Relaxed structures: CdS/InAs0.625P0.375 on Zn0.125Mg0.875Se(110)

Each layer is strained to the substrate's lattice, and an alloy is one quasirandom cell.

Bulk CdS, strained in its (110) plane (CdS), relaxed in r2SCAN+rVV10:
{"group": "Imm2", "cell": {"a": 4.118, "b": 4.171, "c": 5.898}, "sites": [["Cd", "2a", 0, 0, 0.2514], ["S", "2b", 0, 0.5, 0.4986]]}

A superlattice of the two layers (20 As, 32 Cd, 32 In, 12 P and 32 S atoms), relaxed in r2SCAN:
128
Lattice="8.341 0 0 0 11.796 0 0 0 33.7123" pbc="T T T"
Cd 4.171 5.912 0.898
S 2.105 4.364 1.03
S 6.237 4.364 1.006
Cd 0 5.839 1.015
S 2.092 10.221 1.009
S 6.249 10.22 1.017
Cd 4.173 11.729 1.033
Cd 8.338 11.722 1.007
S 0 1.367 3.107
S 4.17 1.366 3.13
Cd 2.088 2.82 3.076
Cd 6.252 2.819 3.056
S 4.169 7.248 3.078
S 0.001 7.257 3.129
Cd 2.088 8.701 3.071
Cd 6.253 8.697 3.077
S 2.086 4.308 5.137
S 6.255 4.305 5.123
Cd 4.171 5.766 5.143
S 2.084 10.205 5.124
S 6.257 10.203 5.13
Cd 8.34 5.76 5.176
Cd 4.171 11.658 5.173
Cd 8.34 11.666 5.161
S 4.171 1.361 7.219
S 8.34 1.361 7.215
Cd 2.086 2.818 7.196
Cd 6.254 2.821 7.187
S 4.171 7.257 7.203
S 8.339 7.263 7.219
Cd 2.086 8.716 7.186
Cd 6.254 8.72 7.197
S 6.254 4.311 9.247
S 2.085 10.205 9.246
S 2.086 4.314 9.25
Cd 4.171 5.774 9.271
Cd 8.339 5.767 9.271
S 6.255 10.202 9.262
Cd 4.171 11.661 9.272
Cd 8.34 11.663 9.273
S 0 1.361 11.331
S 4.17 1.361 11.326
Cd 2.086 2.82 11.302
Cd 6.255 2.817 11.3
S 4.171 7.249 11.344
S -0.001 7.254 11.33
Cd 2.086 8.707 11.297
Cd 6.254 8.709 11.32
S 2.083 10.205 13.346
S 2.086 4.311 13.358
S 6.255 4.306 13.357
Cd 4.174 5.763 13.415
Cd 8.338 5.757 13.384
S 6.258 10.2 13.375
Cd 4.173 11.644 13.366
Cd 8.338 11.655 13.381
S 4.18 1.379 15.415
S 8.333 1.38 15.444
S 8.324 7.312 15.416
Cd 2.089 2.878 15.466
Cd 6.253 2.898 15.479
S 4.187 7.31 15.464
Cd 2.085 8.785 15.462
Cd 6.256 8.845 15.541
As 2.1 4.484 17.509
As 6.243 4.479 17.543
As 2.091 10.347 17.537
In 4.206 0.04 17.571
In 8.303 0.027 17.603
In -0.001 5.981 17.581
P 6.248 10.368 17.555
In 4.173 6.021 17.668
As 4.186 1.563 19.691
As 8.325 1.562 19.718
In 2.087 3.093 19.708
P 4.188 7.511 19.737
As 8.328 7.512 19.693
In 6.216 9.039 19.722
In 6.253 3.14 19.778
In 2.129 8.993 19.767
In 4.172 0.073 21.839
In 8.296 6.021 21.842
In -0.001 0.046 21.854
As 2.104 4.558 21.87
P 6.235 4.563 21.882
In 4.214 6.096 21.871
P 2.099 10.408 21.878
P 6.243 10.406 21.875
As 4.186 1.556 23.989
As 8.325 1.558 23.994
In 2.09 3.08 24.024
In 6.25 3.128 23.982
P 4.188 7.506 24.005
As 8.329 7.505 23.991
In 2.13 8.979 23.982
In 6.216 9.023 24.022
In 4.216 0.115 26.164
In 8.292 0.095 26.163
As 6.236 4.548 26.187
As 2.108 4.554 26.183
In 4.175 6.138 26.165
In 8.34 6.061 26.164
As 2.094 10.405 26.183
P 6.243 10.404 26.171
As 4.188 1.55 28.341
As 8.323 1.553 28.334
In 2.09 3.073 28.34
P 4.188 7.511 28.321
As 8.327 7.508 28.335
In 6.217 9.031 28.327
In 6.25 3.125 28.394
In 2.128 8.983 28.389
In 4.213 6.101 30.449
In 0 0.065 30.488
In 4.172 0.087 30.503
As 2.103 4.561 30.49
P 6.235 4.563 30.497
In 8.296 6.031 30.485
P 2.097 10.415 30.499
P 6.245 10.414 30.478
In 6.25 3.045 32.537
In 2.119 8.898 32.536
In 6.224 8.914 32.534
In 2.09 3.008 32.586
P 4.179 7.449 32.601
As 4.182 1.504 32.681
As 8.329 1.509 32.658
As 8.335 7.428 32.675
